Relaxed structures from a DFT study of CH2 adsorbed on bare Ge(100), with buckled dimers (p(2×2))

They can include metastable forms and reference structures, such as a clean host or a free molecule. Learned potentials proposed many of the starting structures, and made any amorphous part.

A slab (CGe56H18), relaxed in r2SCAN+rVV10 with the first 32 atoms held:
75
Lattice="11.3135 0 0 0 11.3135 0 0 0 27" pbc="T T F"
H 3.683 0.842 5.007
H 9.322 0.855 5
H 4.815 1.974 5.007
H 10.459 1.992 5
H 0.855 3.665 5
H 6.498 3.683 5.007
H 1.992 4.802 5
H 7.63 4.815 5.007
H 3.665 6.511 5
H 9.34 6.498 5.007
H 4.802 7.649 5
H 10.472 7.63 5.007
H 0.842 9.34 5.007
H 6.511 9.322 5
H 1.974 10.472 5.007
H 7.649 10.459 5
Ge 2.828 0 5.938
Ge 8.485 0 5.938
Ge 0 2.828 5.938
Ge 5.657 2.828 5.938
Ge 2.828 5.657 5.938
Ge 8.485 5.657 5.938
Ge 0 8.485 5.938
Ge 5.657 8.485 5.938
Ge 1.414 1.414 7.353
Ge 7.071 1.414 7.353
Ge 4.243 4.243 7.353
Ge 9.899 4.243 7.353
Ge 1.414 7.071 7.353
Ge 7.071 7.071 7.353
Ge 4.243 9.899 7.353
Ge 9.899 9.899 7.353
Ge 5.65 5.673 8.739
Ge 8.538 2.779 8.759
Ge 2.783 2.857 8.767
Ge 0.007 5.647 8.76
Ge 2.863 8.455 8.761
Ge 8.426 8.534 8.756
Ge 0.019 11.311 8.779
Ge 5.658 11.31 8.762
Ge 7.124 4.266 10.047
Ge 4.239 1.448 10.106
Ge 9.889 7.123 10.064
Ge 1.516 9.931 10.143
Ge 4.242 7.029 10.225
Ge 9.915 1.369 10.265
Ge 1.376 4.24 10.257
Ge 7.02 9.91 10.262
Ge 5.676 2.908 11.406
Ge 0.001 8.534 11.437
Ge 8.525 5.674 11.468
Ge 2.955 11.309 11.607
Ge 0.002 2.79 11.734
Ge 2.803 5.651 11.685
Ge 5.632 8.423 11.69
Ge 8.45 11.304 11.717
Ge 7.045 1.623 12.946
Ge 4.19 4.109 13.02
Ge 1.314 7.142 12.978
Ge 7.211 7.08 13.041
Ge 1.577 1.416 13.1
Ge 9.701 4.124 13.075
Ge 9.828 9.739 13.05
Ge 4.042 9.623 13.157
Ge 6.332 4.952 13.826
Ge 10.521 6.272 13.81
Ge 0.651 10.582 13.834
Ge 5.056 0.906 14.131
Ge 2.209 8.765 14.644
Ge 3.21 2.506 14.71
Ge 7.982 3.223 14.668
Ge 8.899 8.022 14.661
H 6.159 9.993 14.672
C 5.148 10.398 14.689
H 4.611 10.138 15.598

A slab (CGe56H18), relaxed in r2SCAN+rVV10 with the first 32 atoms held:
75
Lattice="11.3135 0 0 0 11.3135 0 0 0 27" pbc="T T F"
H 3.683 0.842 5.007
H 9.322 0.855 5
H 4.815 1.974 5.007
H 10.459 1.992 5
H 0.855 3.665 5
H 6.498 3.683 5.007
H 1.992 4.802 5
H 7.63 4.815 5.007
H 3.665 6.511 5
H 9.34 6.498 5.007
H 4.802 7.649 5
H 10.472 7.63 5.007
H 0.842 9.34 5.007
H 6.511 9.322 5
H 1.974 10.472 5.007
H 7.649 10.459 5
Ge 2.828 0 5.938
Ge 8.485 0 5.938
Ge 0 2.828 5.938
Ge 5.657 2.828 5.938
Ge 2.828 5.657 5.938
Ge 8.485 5.657 5.938
Ge 0 8.485 5.938
Ge 5.657 8.485 5.938
Ge 1.414 1.414 7.353
Ge 7.071 1.414 7.353
Ge 4.243 4.243 7.353
Ge 9.899 4.243 7.353
Ge 1.414 7.071 7.353
Ge 7.071 7.071 7.353
Ge 4.243 9.899 7.353
Ge 9.899 9.899 7.353
Ge 2.869 8.452 8.742
Ge 11.294 0.012 8.764
Ge 8.508 2.803 8.779
Ge 2.8 2.857 8.755
Ge 0.003 5.648 8.768
Ge 5.655 5.662 8.757
Ge 8.436 8.534 8.76
Ge 5.673 11.299 8.758
Ge 4.194 1.385 10.081
Ge 7.011 4.176 10.13
Ge 9.838 7.07 10.09
Ge 1.408 9.85 10.068
Ge 1.425 4.266 10.244
Ge 4.295 7.091 10.222
Ge 9.911 1.403 10.273
Ge 7.076 9.942 10.271
Ge 2.868 11.194 11.448
Ge 5.605 2.719 11.521
Ge 8.468 5.595 11.492
Ge 11.29 8.457 11.463
Ge 2.842 5.723 11.649
Ge 0.029 2.847 11.705
Ge 5.668 8.515 11.713
Ge 8.476 0.045 11.766
Ge 1.555 1.356 12.994
Ge 4.468 4.415 12.951
Ge 9.933 9.8 13.047
Ge 6.983 1.508 13.127
Ge 9.788 4.201 13.089
Ge 1.474 7.229 13.051
Ge 7.35 7.279 13.063
Ge 4.202 9.946 13.08
Ge 6.655 5.116 13.787
Ge 10.659 6.359 13.843
Ge 0.803 10.532 13.83
Ge 3.624 1.849 14.199
Ge 5.387 0.209 14.621
Ge 2.507 8.886 14.639
Ge 8.071 3.223 14.665
C 3.686 3.713 14.681
Ge 9.043 8.124 14.685
H 2.712 4.177 14.833
H 4.366 3.933 15.503

A slab (CGe56H18), relaxed in r2SCAN+rVV10 with the first 32 atoms held:
75
Lattice="11.3135 0 0 0 11.3135 0 0 0 27" pbc="T T F"
H 3.683 0.842 5.007
H 9.322 0.855 5
H 4.815 1.974 5.007
H 10.459 1.992 5
H 0.855 3.665 5
H 6.498 3.683 5.007
H 1.992 4.802 5
H 7.63 4.815 5.007
H 3.665 6.511 5
H 9.34 6.498 5.007
H 4.802 7.649 5
H 10.472 7.63 5.007
H 0.842 9.34 5.007
H 6.511 9.322 5
H 1.974 10.472 5.007
H 7.649 10.459 5
Ge 2.828 0 5.938
Ge 8.485 0 5.938
Ge 0 2.828 5.938
Ge 5.657 2.828 5.938
Ge 2.828 5.657 5.938
Ge 8.485 5.657 5.938
Ge 0 8.485 5.938
Ge 5.657 8.485 5.938
Ge 1.414 1.414 7.353
Ge 7.071 1.414 7.353
Ge 4.243 4.243 7.353
Ge 9.899 4.243 7.353
Ge 1.414 7.071 7.353
Ge 7.071 7.071 7.353
Ge 4.243 9.899 7.353
Ge 9.899 9.899 7.353
Ge 11.304 0.009 8.765
Ge 8.527 2.787 8.765
Ge 2.787 2.87 8.756
Ge 0.01 5.648 8.757
Ge 5.646 5.668 8.761
Ge 2.872 8.441 8.762
Ge 8.443 8.526 8.756
Ge 5.666 11.303 8.757
Ge 4.234 1.445 10.074
Ge 7.088 4.226 10.091
Ge 9.87 7.08 10.075
Ge 1.438 9.877 10.087
Ge 9.918 1.396 10.269
Ge 1.394 4.261 10.252
Ge 4.264 7.049 10.267
Ge 7.052 9.92 10.252
Ge 2.835 0.012 11.461
Ge 5.652 2.84 11.476
Ge 8.474 5.662 11.476
Ge 11.302 8.48 11.462
Ge 8.472 0 11.718
Ge 0 2.84 11.718
Ge 2.823 5.647 11.716
Ge 5.665 8.49 11.716
Ge 1.564 1.451 13.056
Ge 7.075 1.551 13.055
Ge 4.198 4.063 13.057
Ge 9.762 4.236 13.055
Ge 7.249 7.114 13.057
Ge 1.439 7.219 13.051
Ge 9.861 9.749 13.057
Ge 4.093 9.873 13.051
Ge 0.692 10.62 13.826
Ge 4.942 0.696 13.852
Ge 10.616 6.37 13.852
Ge 6.053 5.259 14.093
Ge 3.253 2.385 14.69
Ge 8.349 2.963 14.681
Ge 8.928 8.06 14.69
Ge 2.384 8.928 14.652
C 6.989 4.324 15.472
H 6.323 3.72 16.09
H 7.595 4.99 16.088
